Relaxed point defects in Hg3I2As4O12 (P-1)

Each is one defect in a periodic cell, named by the atoms that it adds and removes. Nearby atoms may have rearranged, and its site needn't be the most stable one. Unless it was free, the lattice is the bulk crystal's, which may come from another functional.

One O vacancy (As16Hg12I8O47, charge +2), loosely relaxed in r2SCAN+rVV10:
83
Lattice="-9.6548 -0.0018 -0.0114 -4.8263 8.4436 -0.0205 0.2717 -1.0552 -16.8606" pbc="T T T"
O -8.602 0.527 -15.452
O -3.66 0.525 -15.387
O -3.957 3.214 -15.43
O -10.884 4.718 -15.404
O -6.059 4.734 -15.407
O -8.477 5.76 -15.421
O -3.646 5.83 -15.361
O -6.392 7.366 -15.36
O -1.328 1.6 -15.29
O -8.81 3.127 -15.331
O -11.228 7.368 -15.349
O -6.012 1.402 -15.031
As -7.22 0.243 -14.444
As -4.413 1.859 -14.445
As -9.379 4.576 -14.353
As -4.567 4.636 -14.351
As -11.767 5.903 -14.361
As -6.991 5.942 -14.374
As -2.171 0.292 -14.319
As -9.477 1.774 -14.306
O -5.131 3.149 -13.358
O -0.7 0.538 -13.275
O -7.937 1.461 -13.324
O -10 3.176 -13.279
O -7.88 4.743 -13.341
O -3.066 4.75 -13.329
O -10.286 5.779 -13.335
O -5.497 5.779 -13.32
O -7.622 7.338 -13.342
O -12.358 7.375 -13.291
O -3.205 1.439 -13.235
Hg -6.634 3.229 -11.696
Hg -13.946 7.381 -11.72
Hg -11.441 3.248 -11.617
Hg -8.765 7.267 -11.416
I -11.007 7.631 -10.071
I -3.833 3.228 -9.96
I -8.633 3.303 -9.946
I -6.217 7.294 -9.878
I -8.119 0.049 -7.024
I -3.305 0.143 -7.004
I -5.685 4.189 -7.001
I -10.551 4.326 -7.027
Hg -5.141 0.023 -5.155
Hg -0.284 0.009 -5.154
Hg -7.536 4.192 -5.164
Hg -2.721 4.207 -5.166
O -6.607 0.002 -3.556
O -1.764 0.012 -3.577
O -11.118 2.628 -3.568
O -9.015 4.221 -3.592
O -4.192 4.212 -3.561
O -11.139 5.822 -3.589
O -6.299 5.821 -3.596
O -13.548 6.842 -3.586
O -8.718 6.852 -3.614
O -8.702 1.605 -3.537
O -3.882 1.606 -3.546
O -6.292 2.608 -3.538
As -4.807 5.636 -2.565
As -9.634 5.656 -2.595
As -12.053 7.023 -2.568
As -7.217 7.032 -2.602
As -7.205 1.42 -2.517
As -2.378 1.436 -2.543
As -9.619 2.809 -2.548
As -4.798 2.797 -2.523
O -10.172 4.239 -1.556
O -7.784 0.001 -1.52
O -2.939 0.005 -1.548
O -10.545 1.629 -1.489
O -5.713 1.606 -1.454
O -8.12 2.637 -1.473
O -3.299 2.623 -1.478
O -5.384 4.225 -1.531
O -12.975 5.836 -1.513
O -8.146 5.859 -1.546
O -10.553 6.835 -1.524
O -5.739 6.822 -1.524
Hg -11.98 4.229 -0.14
Hg -7.275 4.285 -0.101
Hg -9.611 8.392 -0.115
Hg -4.875 8.374 -0.143

One O vacancy (As16Hg12I8O47, charge +1, atomic moments summing to 0.7 μB), loosely relaxed in r2SCAN+rVV10:
83
Lattice="-9.6548 -0.0018 -0.0114 -4.8263 8.4436 -0.0205 0.2717 -1.0552 -16.8606" pbc="T T T"
O -3.934 3.262 -15.455
O -3.668 0.533 -15.438
O -10.913 4.744 -15.386
O -6.075 4.761 -15.42
O -8.503 5.769 -15.418
O -3.667 5.846 -15.376
O -6.409 7.38 -15.365
O -8.485 0.536 -15.312
O -6.032 1.57 -15.328
O -1.278 1.578 -15.336
O -8.822 3.142 -15.321
O -11.211 7.366 -15.324
As -4.471 1.88 -14.55
As -9.412 4.578 -14.351
As -4.58 4.645 -14.371
As -7.011 5.952 -14.388
As -7.026 0.328 -14.275
As -2.178 0.332 -14.349
As -9.434 1.753 -14.293
As -11.808 5.954 -14.343
O -5.177 3.141 -13.402
O -7.643 7.371 -13.358
O -0.733 0.559 -13.27
O -3.233 1.485 -13.318
O -10.036 3.178 -13.292
O -3.093 4.748 -13.341
O -7.908 4.768 -13.341
O -10.315 5.775 -13.317
O -5.527 5.776 -13.334
O -12.443 7.333 -13.253
O -7.949 1.563 -13.235
Hg -11.504 3.202 -11.696
Hg -6.679 3.229 -11.739
Hg -13.988 7.353 -11.73
Hg -8.991 7.366 -11.668
I -3.805 3.202 -9.955
I -10.95 7.693 -9.988
I -8.571 3.3 -9.91
I -6.22 7.314 -9.907
I -8.065 0.045 -6.98
I -3.223 0.091 -6.958
I -5.644 4.2 -6.981
I -10.502 4.313 -7.005
Hg -7.505 4.19 -5.154
Hg -2.705 4.198 -5.155
Hg -5.099 -0.002 -5.145
Hg -0.281 -0.022 -5.143
O -6.596 -0.023 -3.565
O -1.77 -0.011 -3.556
O -8.7 1.581 -3.555
O -11.119 2.6 -3.559
O -9.008 4.198 -3.589
O -4.19 4.203 -3.56
O -11.122 5.803 -3.582
O -6.294 5.815 -3.567
O -13.539 6.817 -3.582
O -8.704 6.829 -3.587
O -3.879 1.595 -3.542
O -6.289 2.592 -3.55
As -9.616 2.78 -2.552
As -9.617 5.63 -2.578
As -12.044 7.001 -2.566
As -7.21 7.018 -2.556
As -7.202 1.397 -2.534
As -2.385 1.41 -2.525
As -4.796 2.791 -2.525
As -4.802 5.626 -2.542
O -10.17 4.21 -1.555
O -7.78 -0.02 -1.531
O -2.96 -0.01 -1.525
O -10.537 1.595 -1.487
O -5.71 1.587 -1.477
O -8.122 2.601 -1.491
O -3.295 2.615 -1.478
O -5.385 4.211 -1.528
O -12.958 5.812 -1.509
O -8.131 5.818 -1.518
O -10.546 6.81 -1.52
O -5.716 6.832 -1.504
Hg -9.64 0.002 -0.053
Hg -11.962 4.227 -0.108
Hg -7.279 4.227 -0.059
Hg -9.68 8.386 -0.083

One I vacancy (As16Hg12I7O48, charge +1), loosely relaxed in r2SCAN+rVV10:
83
Lattice="-9.6548 -0.0018 -0.0114 -4.8263 8.4436 -0.0205 0.2717 -1.0552 -16.8606" pbc="T T T"
O -3.914 3.161 -15.475
O -3.615 0.499 -15.429
O -6.069 1.58 -15.417
O -6.067 4.74 -15.415
O -13.266 5.818 -15.44
O -6.363 7.349 -15.352
O -11.19 7.41 -15.357
O -8.465 0.567 -15.288
O -1.203 1.562 -15.34
O -10.854 4.758 -15.349
O -8.461 5.751 -15.289
O -8.788 3.161 -15.217
As -4.527 1.745 -14.462
As -4.525 4.579 -14.458
As -2.113 0.322 -14.362
As -11.765 5.999 -14.373
As -6.948 0.384 -14.322
As -9.404 1.754 -14.252
As -6.945 5.937 -14.323
As -9.399 4.568 -14.248
O -5.441 0.592 -13.353
O -3.062 1.522 -13.378
O -5.053 3.163 -13.448
O -3.059 4.803 -13.373
O -5.437 5.739 -13.355
O -0.654 0.53 -13.267
O -10.304 5.799 -13.278
O -12.377 7.401 -13.321
O -7.549 7.371 -13.314
O -7.873 1.578 -13.208
O -10.043 3.162 -13.187
O -7.868 4.745 -13.205
Hg -6.702 3.143 -11.904
Hg -2.318 3.156 -11.909
Hg -13.918 7.365 -11.771
Hg -9.094 7.436 -11.77
I -4.455 3.093 -10.157
I -10.972 7.474 -9.952
I -6.132 7.41 -9.93
I -10.837 4.162 -7.205
I -5.915 4.381 -7.086
I -8.096 0.144 -6.987
I -3.272 0.109 -7.003
Hg -5.1 0.002 -5.117
Hg -0.268 0.007 -5.111
Hg -7.518 4.211 -5.081
Hg -2.702 4.192 -5.116
O -9.021 4.208 -3.55
O -4.186 4.213 -3.562
O -11.115 5.813 -3.554
O -6.289 5.82 -3.555
O -13.531 6.828 -3.573
O -8.7 6.827 -3.557
O -6.596 -0.013 -3.547
O -1.771 -0.007 -3.543
O -8.698 1.596 -3.538
O -3.875 1.6 -3.547
O -11.11 2.605 -3.545
O -6.288 2.606 -3.55
As -7.198 1.413 -2.519
As -2.385 1.415 -2.517
As -9.619 2.785 -2.52
As -4.791 2.795 -2.521
As -9.621 5.641 -2.532
As -4.792 5.639 -2.529
As -12.04 7.014 -2.544
As -7.201 7.017 -2.534
O -7.781 -0.006 -1.519
O -2.957 -0.007 -1.515
O -10.539 1.593 -1.473
O -5.705 1.595 -1.479
O -8.123 2.612 -1.471
O -3.292 2.618 -1.481
O -10.185 4.216 -1.518
O -5.371 4.219 -1.535
O -12.949 5.818 -1.502
O -8.126 5.822 -1.484
O -10.539 6.835 -1.487
O -5.706 6.841 -1.49
Hg -11.987 4.219 -0.051
Hg -9.62 0.029 -0.027
Hg -7.251 4.22 -0.043
Hg -9.621 8.39 -0.042

One I vacancy (As16Hg12I7O48, charge -1), loosely relaxed in r2SCAN+rVV10:
83
Lattice="-9.6548 -0.0018 -0.0114 -4.8263 8.4436 -0.0205 0.2717 -1.0552 -16.8606" pbc="T T T"
Hg -4.559 -1.037 -16.829
Hg -6.955 3.165 -16.84
Hg -2.15 3.167 -16.845
Hg -4.554 7.368 -16.845
O -8.503 0.538 -15.42
O -3.678 0.562 -15.397
O -6.086 1.556 -15.418
O -1.253 1.566 -15.4
O -8.849 3.168 -15.376
O -3.999 3.167 -15.41
O -10.909 4.769 -15.417
O -6.086 4.776 -15.424
O -8.501 5.796 -15.431
O -3.678 5.772 -15.401
O -11.27 7.386 -15.381
O -6.439 7.392 -15.376
As -7.003 0.38 -14.351
As -2.183 0.374 -14.362
As -9.403 1.744 -14.363
As -9.403 4.597 -14.368
As -11.839 5.964 -14.38
As -7.003 5.958 -14.363
As -4.604 1.79 -14.337
As -4.603 4.547 -14.341
O -5.499 0.54 -13.355
O -5.201 3.17 -13.353
O -7.93 4.786 -13.35
O -10.34 5.791 -13.356
O -5.499 5.801 -13.365
O -0.686 0.557 -13.333
O -7.928 1.56 -13.346
O -3.086 1.569 -13.336
O -10.022 3.174 -13.342
O -3.085 4.773 -13.336
O -12.439 7.388 -13.345
O -7.609 7.4 -13.344
Hg -11.524 3.17 -11.813
Hg -13.973 7.382 -11.827
Hg -9.135 7.416 -11.818
Hg -7.437 3.142 -10.711
I -3.554 3.035 -9.852
I -10.915 7.287 -9.919
I -6.096 7.401 -9.91
I -3.224 -0.017 -6.961
I -8.065 0.149 -7.018
I -5.665 4.244 -7.017
I -10.404 4.267 -6.98
Hg -5.073 -0.019 -5.121
Hg -0.24 0.008 -5.125
Hg -7.495 4.215 -5.141
Hg -2.628 4.209 -5.132
O -6.6 -0.007 -3.585
O -1.764 -0.008 -3.574
O -8.692 1.609 -3.57
O -3.86 1.603 -3.58
O -11.101 2.603 -3.577
O -6.278 2.601 -3.583
O -9.007 4.215 -3.574
O -4.177 4.215 -3.605
O -11.101 5.828 -3.581
O -6.279 5.829 -3.586
O -13.516 6.827 -3.604
O -8.691 6.824 -3.578
As -4.781 2.797 -2.556
As -4.782 5.639 -2.562
As -12.026 7.021 -2.56
As -7.199 1.419 -2.543
As -2.369 1.414 -2.537
As -9.612 2.798 -2.536
As -9.612 5.639 -2.54
As -7.197 7.018 -2.55
O -7.788 -0.002 -1.554
O -5.369 4.22 -1.574
O -2.959 -0.002 -1.545
O -10.523 1.585 -1.51
O -5.691 1.587 -1.518
O -8.105 2.631 -1.507
O -3.282 2.629 -1.518
O -10.204 4.22 -1.548
O -12.937 5.81 -1.537
O -8.106 5.809 -1.512
O -10.524 6.857 -1.519
O -5.689 6.851 -1.525

One Hg vacancy (As16Hg11I8O48, charge -2), loosely relaxed in r2SCAN+rVV10:
83
Lattice="-9.6548 -0.0018 -0.0114 -4.8263 8.4436 -0.0205 0.2717 -1.0552 -16.8606" pbc="T T T"
Hg -9.382 -1.044 -16.787
Hg -11.767 3.17 -16.799
Hg -6.957 3.169 -16.799
Hg -9.382 7.371 -16.8
O -3.653 0.545 -15.399
O -8.484 0.557 -15.379
O -6.056 1.537 -15.409
O -1.226 1.549 -15.396
O -8.802 3.168 -15.402
O -3.999 3.168 -15.401
O -10.878 4.789 -15.413
O -6.054 4.799 -15.413
O -8.481 5.777 -15.384
O -3.651 5.79 -15.409
O -11.255 7.387 -15.351
O -6.427 7.393 -15.347
As -6.993 0.379 -14.332
As -2.16 0.392 -14.323
As -9.397 1.789 -14.315
As -4.564 1.765 -14.342
As -9.396 4.548 -14.317
As -4.56 4.574 -14.347
As -11.813 5.95 -14.343
As -6.988 5.963 -14.342
O -10.022 3.171 -13.361
O -5.225 3.173 -13.383
O -0.651 0.543 -13.328
O -5.485 0.551 -13.33
O -7.884 1.579 -13.318
O -3.082 1.578 -13.332
O -7.879 4.766 -13.319
O -3.078 4.767 -13.339
O -10.303 5.802 -13.346
O -5.482 5.793 -13.337
O -12.42 7.393 -13.317
O -7.59 7.396 -13.312
Hg -13.977 7.403 -11.807
Hg -9.149 7.402 -11.81
Hg -6.494 3.251 -11.345
I -8.876 3.095 -10.127
I -4.04 3.378 -10.103
I -6.14 7.347 -9.909
I -10.962 7.459 -9.905
I -5.844 3.963 -7.157
I -10.662 4.038 -7.118
I -8.094 0.006 -6.981
I -3.261 0.039 -6.988
Hg -7.499 4.19 -5.157
Hg -5.073 0.01 -5.104
Hg -0.246 0.002 -5.096
Hg -2.707 4.189 -5.142
O -6.6 -0.006 -3.568
O -1.775 -0.001 -3.563
O -8.691 1.607 -3.56
O -3.864 1.612 -3.552
O -11.105 2.604 -3.563
O -6.275 2.6 -3.551
O -9.012 4.218 -3.575
O -4.193 4.218 -3.568
O -11.108 5.825 -3.578
O -6.279 5.831 -3.568
O -13.521 6.825 -3.581
O -8.694 6.83 -3.577
As -7.2 1.417 -2.519
As -2.372 1.422 -2.514
As -9.612 2.801 -2.53
As -4.789 2.798 -2.515
As -9.615 5.638 -2.542
As -4.79 5.643 -2.529
As -12.028 7.015 -2.545
As -7.202 7.02 -2.538
O -7.792 -0.005 -1.539
O -2.965 0.001 -1.533
O -10.519 1.583 -1.499
O -5.692 1.579 -1.487
O -8.108 2.631 -1.497
O -3.279 2.639 -1.49
O -10.206 4.222 -1.546
O -5.382 4.223 -1.537
O -12.936 5.805 -1.516
O -8.111 5.812 -1.51
O -10.522 6.857 -1.514
O -5.695 6.863 -1.506

One Hg vacancy (As16Hg11I8O48, charge -1, atomic moments summing to 0.7 μB), loosely relaxed in r2SCAN+rVV10:
83
Lattice="-9.6548 -0.0018 -0.0114 -4.8263 8.4436 -0.0205 0.2717 -1.0552 -16.8606" pbc="T T T"
Hg -9.379 -1.053 -16.804
Hg -11.785 3.167 -16.816
Hg -6.955 3.167 -16.818
Hg -9.376 7.374 -16.82
O -8.489 0.565 -15.389
O -3.659 0.552 -15.394
O -6.062 1.561 -15.397
O -1.243 1.566 -15.401
O -8.806 3.175 -15.409
O -4.011 3.177 -15.357
O -10.895 4.787 -15.414
O -6.061 4.79 -15.396
O -8.485 5.785 -15.392
O -3.658 5.797 -15.403
O -11.255 7.39 -15.365
O -6.427 7.403 -15.355
As -6.995 0.374 -14.352
As -6.991 5.98 -14.355
As -2.165 0.399 -14.324
As -9.413 1.795 -14.336
As -4.567 1.759 -14.332
As -9.41 4.559 -14.337
As -4.565 4.598 -14.332
As -11.82 5.958 -14.344
O -10.007 3.179 -13.36
O -10.307 5.809 -13.357
O -5.5 0.557 -13.326
O -0.654 0.552 -13.337
O -7.895 1.575 -13.331
O -3.09 1.577 -13.318
O -5.208 3.181 -13.33
O -7.893 4.784 -13.328
O -3.087 4.785 -13.321
O -5.495 5.806 -13.327
O -12.423 7.405 -13.327
O -7.594 7.401 -13.32
Hg -6.796 3.189 -11.753
Hg -13.973 7.437 -11.808
Hg -9.154 7.395 -11.81
I -8.699 3.036 -9.934
I -6.134 7.384 -9.918
I -10.956 7.469 -9.921
I -4.246 3.341 -9.839
I -5.683 4.353 -7.057
I -8.073 0.033 -6.973
I -3.251 0.023 -6.975
I -10.555 4.141 -7.046
Hg -5.069 -0.025 -5.106
Hg -0.242 -0.01 -5.101
Hg -7.471 4.163 -5.128
Hg -2.624 4.192 -5.093
O -6.598 -0.024 -3.568
O -1.773 -0.022 -3.567
O -8.689 1.589 -3.569
O -3.861 1.592 -3.559
O -11.101 2.579 -3.567
O -6.275 2.585 -3.571
O -9.012 4.194 -3.588
O -4.184 4.199 -3.584
O -11.102 5.815 -3.577
O -6.274 5.811 -3.583
O -13.514 6.808 -3.585
O -8.691 6.809 -3.584
As -7.2 1.398 -2.53
As -2.372 1.4 -2.518
As -9.61 2.777 -2.533
As -4.782 2.781 -2.529
As -9.609 5.624 -2.544
As -4.782 5.624 -2.541
As -12.026 7.002 -2.541
As -7.2 7.003 -2.547
O -10.201 4.204 -1.559
O -5.379 4.205 -1.552
O -7.791 -0.019 -1.54
O -2.964 -0.02 -1.536
O -10.518 1.564 -1.501
O -5.693 1.57 -1.503
O -8.104 2.615 -1.506
O -3.278 2.621 -1.496
O -12.934 5.786 -1.517
O -8.103 5.789 -1.519
O -10.518 6.838 -1.514
O -5.694 6.837 -1.52

One interstitial O atom (As16Hg12I8O49, charge -1, atomic moments summing to 0.7 μB), loosely relaxed in r2SCAN+rVV10:
85
Lattice="-9.6548 -0.0018 -0.0114 -4.8263 8.4436 -0.0205 0.2717 -1.0552 -16.8606" pbc="T T T"
Hg -9.308 -1.054 -16.815
Hg -11.704 3.146 -16.829
Hg -6.914 3.124 -16.829
Hg -9.315 7.364 -16.837
O -3.524 0.532 -15.417
O -8.351 0.55 -15.37
O -10.755 1.533 -15.401
O -5.937 1.535 -15.388
O -8.694 3.144 -15.394
O -3.861 3.145 -15.413
O -10.769 4.768 -15.386
O -5.934 4.761 -15.44
O -8.37 5.746 -15.406
O -13.174 5.767 -15.418
O -11.107 7.374 -15.389
O -6.288 7.371 -15.409
As -4.427 1.734 -14.354
As -4.442 4.551 -14.388
As -6.866 5.949 -14.4
As -11.687 5.974 -14.351
As -6.858 0.347 -14.335
As -2.036 0.355 -14.349
As -9.282 1.756 -14.322
As -9.281 4.535 -14.336
O -5.068 3.159 -13.389
O -12.605 4.749 -13.352
O -5.363 5.766 -13.374
O -12.298 7.386 -13.353
O -7.468 7.361 -13.392
O -10.176 0.497 -13.337
O -5.345 0.525 -13.328
O -7.762 1.565 -13.304
O -2.941 1.554 -13.344
O -9.894 3.152 -13.345
O -7.751 4.74 -13.349
O -10.176 5.786 -13.317
Hg -4.461 7.268 -11.768
Hg -9.046 7.378 -11.775
Hg -6.745 3.115 -11.701
Hg -11.732 4.159 -11.138
O -12.401 6.395 -10.573
I -9.03 3.634 -10.154
I -4.387 2.548 -10.149
I -6.644 7.363 -10.058
I -6.321 -0.604 -9.991
I -6.005 3.915 -7.162
I -10.826 4.195 -7.15
I -8.367 -0.13 -7.107
I -3.45 -0.065 -7.033
Hg -5.146 -0.015 -5.077
Hg -0.338 -0.039 -5.095
Hg -7.568 4.182 -5.112
Hg -2.767 4.199 -5.106
O -6.662 -0.033 -3.562
O -8.742 1.579 -3.568
O -3.912 1.584 -3.551
O -11.155 2.583 -3.568
O -6.324 2.575 -3.557
O -9.065 4.196 -3.568
O -4.248 4.191 -3.558
O -11.152 5.801 -3.571
O -6.328 5.803 -3.567
O -13.567 6.796 -3.579
O -8.738 6.807 -3.569
O -1.826 -0.026 -3.55
As -7.251 1.396 -2.526
As -2.421 1.403 -2.515
As -9.663 2.768 -2.536
As -4.837 2.765 -2.516
As -9.659 5.624 -2.534
As -4.838 5.62 -2.524
As -12.078 6.982 -2.539
As -7.246 6.99 -2.531
O -7.84 -0.029 -1.537
O -3.007 -0.023 -1.527
O -10.569 1.565 -1.5
O -5.747 1.557 -1.49
O -8.161 2.602 -1.501
O -3.329 2.611 -1.489
O -10.246 4.196 -1.545
O -5.428 4.195 -1.535
O -12.985 5.779 -1.508
O -8.157 5.788 -1.501
O -10.572 6.831 -1.506
O -5.74 6.834 -1.503

One interstitial I atom (As16Hg12I9O48, charge +1), loosely relaxed in r2SCAN+rVV10:
85
Lattice="-9.6548 -0.0018 -0.0114 -4.8263 8.4436 -0.0205 0.2717 -1.0552 -16.8606" pbc="T T T"
O -8.459 0.57 -15.371
O -3.644 0.565 -15.416
O -10.868 1.612 -15.424
O -6.058 1.593 -15.367
O -8.796 3.204 -15.357
O -3.966 3.19 -15.376
O -10.894 4.796 -15.401
O -6.061 4.771 -15.43
O -8.48 5.824 -15.422
O -3.644 5.836 -15.406
O -6.372 7.418 -15.418
O -11.215 7.425 -15.341
As -2.128 0.401 -14.409
As -9.374 1.787 -14.366
As -4.544 1.771 -14.375
As -9.395 4.625 -14.379
As -4.552 4.614 -14.399
As -11.806 6.006 -14.369
As -6.962 5.999 -14.427
As -6.97 0.397 -14.323
O -3.05 1.578 -13.354
O -7.894 4.836 -13.356
O -5.485 5.801 -13.372
O -7.536 7.43 -13.397
O -5.453 0.579 -13.306
O -0.65 0.597 -13.347
O -7.884 1.615 -13.31
O -9.984 3.204 -13.324
O -5.132 3.2 -13.343
O -3.074 4.817 -13.344
O -10.307 5.813 -13.336
O -12.398 7.422 -13.297
Hg -11.596 3.194 -11.86
Hg -6.71 3.337 -11.875
Hg -14.053 7.425 -11.861
Hg -9.065 7.437 -11.902
I -6.202 7.501 -9.965
I -7.01 0.87 -9.933
I -3.701 3.336 -9.933
I -8.588 3.604 -9.879
I -10.466 6.658 -9.774
I -3.278 0.242 -6.953
I -5.683 4.209 -6.982
I -10.467 4.06 -6.903
I -12.939 7.872 -6.834
Hg -0.334 -0.09 -5.077
Hg -5.1 -0.01 -5.093
Hg -7.499 4.204 -5.097
Hg -2.739 4.205 -5.104
O -8.736 1.577 -3.561
O -11.15 2.598 -3.557
O -6.321 2.598 -3.55
O -9.039 4.202 -3.567
O -11.149 5.804 -3.558
O -6.319 5.827 -3.551
O -8.736 6.821 -3.562
O -6.623 -0.023 -3.545
O -1.828 -0.007 -3.542
O -3.911 1.603 -3.539
O -4.233 4.216 -3.549
O -13.557 6.817 -3.543
As -7.239 1.402 -2.532
As -2.419 1.419 -2.512
As -9.651 2.78 -2.542
As -4.828 2.794 -2.518
As -9.649 5.623 -2.539
As -4.83 5.64 -2.511
As -12.059 7.001 -2.533
As -7.244 7.015 -2.525
O -7.803 -0.014 -1.518
O -2.996 -0.005 -1.513
O -10.57 1.59 -1.491
O -5.746 1.598 -1.479
O -8.157 2.601 -1.493
O -3.33 2.621 -1.476
O -10.219 4.204 -1.539
O -5.409 4.216 -1.521
O -12.983 5.812 -1.48
O -8.155 5.811 -1.493
O -10.564 6.823 -1.492
O -5.745 6.843 -1.482
Hg -12.053 4.239 -0.054
Hg -9.628 0.027 -0.045
Hg -4.851 0.008 -0.036
Hg -7.253 4.202 -0.046

One interstitial I atom (As16Hg12I9O48, charge -1), relaxed in r2SCAN+rVV10:
85
Lattice="-9.6548 -0.0018 -0.0114 -4.8263 8.4436 -0.0205 0.2717 -1.0552 -16.8606" pbc="T T T"
Hg -6.938 3.165 -16.857
Hg -14.165 7.386 -16.875
Hg -9.342 7.384 -16.869
Hg -11.759 3.161 -16.848
O -8.438 0.548 -15.408
O -3.589 0.565 -15.445
O -10.833 1.546 -15.382
O -6.025 1.565 -15.413
O -8.775 3.159 -15.39
O -3.954 3.163 -15.379
O -10.837 4.775 -15.401
O -6.013 4.759 -15.416
O -13.253 5.767 -15.418
O -8.429 5.766 -15.434
O -11.187 7.379 -15.438
O -6.336 7.382 -15.422
As -6.936 0.34 -14.374
As -2.117 0.335 -14.368
As -4.52 1.738 -14.376
As -9.336 1.758 -14.351
As -9.338 4.578 -14.363
As -4.523 4.58 -14.362
As -11.758 5.991 -14.374
As -6.937 5.977 -14.386
O -5.412 0.507 -13.391
O -3.021 1.56 -13.363
O -9.967 3.173 -13.353
O -2.999 4.742 -13.362
O -7.835 4.76 -13.366
O -5.433 5.795 -13.363
O -12.366 7.39 -13.384
O -7.568 7.387 -13.412
O -0.601 0.527 -13.307
O -7.836 1.564 -13.349
O -5.12 3.159 -13.322
O -10.248 5.81 -13.339
Hg -11.693 3.257 -11.772
Hg -6.703 3.145 -11.714
Hg -4.588 7.531 -11.699
Hg -9.339 7.358 -11.627
I -6.213 0.5 -10.169
I -7.046 6.667 -10.22
I -13.026 5.704 -10.1
I -8.796 3.319 -10.04
I -2.711 2.031 -9.518
I -8.309 0.122 -7.108
I -5.678 4.097 -7.036
I -8.259 7.998 -7.022
I -10.45 4.427 -6.918
Hg -7.512 4.218 -5.166
Hg -5.141 -0.042 -5.099
Hg -0.311 0.007 -5.123
Hg -2.697 4.254 -5.135
O -6.635 0 -3.563
O -1.793 -0.003 -3.56
O -8.716 1.607 -3.562
O -3.887 1.604 -3.567
O -11.127 2.612 -3.579
O -6.305 2.609 -3.57
O -9.019 4.223 -3.566
O -4.21 4.218 -3.585
O -11.122 5.835 -3.568
O -6.303 5.828 -3.572
O -13.538 6.828 -3.582
O -8.711 6.832 -3.559
As -7.225 1.427 -2.531
As -2.392 1.427 -2.532
As -9.635 2.802 -2.543
As -4.809 2.797 -2.543
As -9.63 5.644 -2.534
As -4.806 5.642 -2.545
As -12.049 7.017 -2.541
As -7.218 7.019 -2.537
O -5.392 4.222 -1.553
O -7.809 0.001 -1.536
O -2.974 0.006 -1.533
O -10.548 1.6 -1.507
O -5.718 1.594 -1.504
O -8.135 2.631 -1.497
O -3.304 2.64 -1.506
O -10.225 4.223 -1.545
O -12.959 5.808 -1.514
O -8.129 5.818 -1.494
O -10.546 6.854 -1.504
O -5.713 6.852 -1.509

One interstitial I atom (As16Hg12I9O48, charge +2, atomic moments summing to 0.7 μB), loosely relaxed in r2SCAN+rVV10:
85
Lattice="-9.6548 -0.0018 -0.0114 -4.8263 8.4436 -0.0205 0.2717 -1.0552 -16.8606" pbc="T T T"
O -8.474 0.586 -15.364
O -3.665 0.59 -15.424
O -10.884 1.625 -15.426
O -6.08 1.604 -15.357
O -8.808 3.211 -15.35
O -3.994 3.206 -15.381
O -10.908 4.807 -15.402
O -6.079 4.79 -15.438
O -8.499 5.828 -15.432
O -3.657 5.848 -15.414
O -6.392 7.432 -15.434
O -11.233 7.44 -15.336
As -2.148 0.41 -14.416
As -9.394 1.8 -14.359
As -4.562 1.789 -14.372
As -9.409 4.634 -14.379
As -4.575 4.63 -14.404
As -11.821 6.016 -14.37
As -6.985 6.019 -14.434
As -6.991 0.406 -14.312
O -0.675 0.609 -13.353
O -3.068 1.594 -13.36
O -3.096 4.828 -13.353
O -7.912 4.853 -13.356
O -5.506 5.818 -13.382
O -7.571 7.445 -13.417
O -5.472 0.596 -13.293
O -7.906 1.614 -13.293
O -10 3.217 -13.317
O -5.154 3.217 -13.341
O -10.326 5.823 -13.338
O -12.412 7.429 -13.289
Hg -11.64 3.204 -11.88
Hg -6.741 3.347 -11.889
Hg -14.09 7.442 -11.883
Hg -9.141 7.447 -11.914
I -6.359 7.575 -10.086
I -8.491 3.388 -9.861
I -3.731 3.395 -9.931
I -6.994 0.667 -9.655
I -10.342 6.459 -9.735
I -13.525 7.235 -7.075
I -3.28 0.273 -6.97
I -5.686 4.41 -7.014
I -10.365 3.934 -6.856
Hg -4.995 -0.001 -5.034
Hg -0.19 0.004 -4.981
Hg -2.602 4.174 -5.027
Hg -7.449 4.283 -5.046
O -6.62 -0.021 -3.603
O -8.723 1.594 -3.592
O -6.295 2.603 -3.591
O -9.022 4.215 -3.555
O -4.215 4.226 -3.581
O -11.111 5.815 -3.559
O -6.294 5.852 -3.558
O -13.527 6.82 -3.568
O -8.702 6.827 -3.55
O -1.803 0.015 -3.521
O -3.873 1.619 -3.541
O -11.122 2.601 -3.537
As -7.208 1.405 -2.565
As -2.397 1.424 -2.484
As -9.631 2.798 -2.524
As -4.804 2.807 -2.534
As -9.62 5.637 -2.518
As -4.806 5.646 -2.522
As -12.034 7.009 -2.544
As -7.215 7.035 -2.508
O -7.789 -0.001 -1.558
O -2.981 0.006 -1.493
O -10.537 1.6 -1.478
O -5.721 1.594 -1.519
O -8.121 2.605 -1.526
O -3.311 2.642 -1.478
O -10.196 4.219 -1.522
O -5.399 4.222 -1.547
O -12.955 5.814 -1.505
O -8.122 5.819 -1.483
O -10.541 6.851 -1.502
O -5.708 6.854 -1.49
Hg -9.614 0.038 -0.024
Hg -4.854 0.03 -0.012
Hg -7.243 4.209 -0.026
Hg -12.058 4.251 -0.03
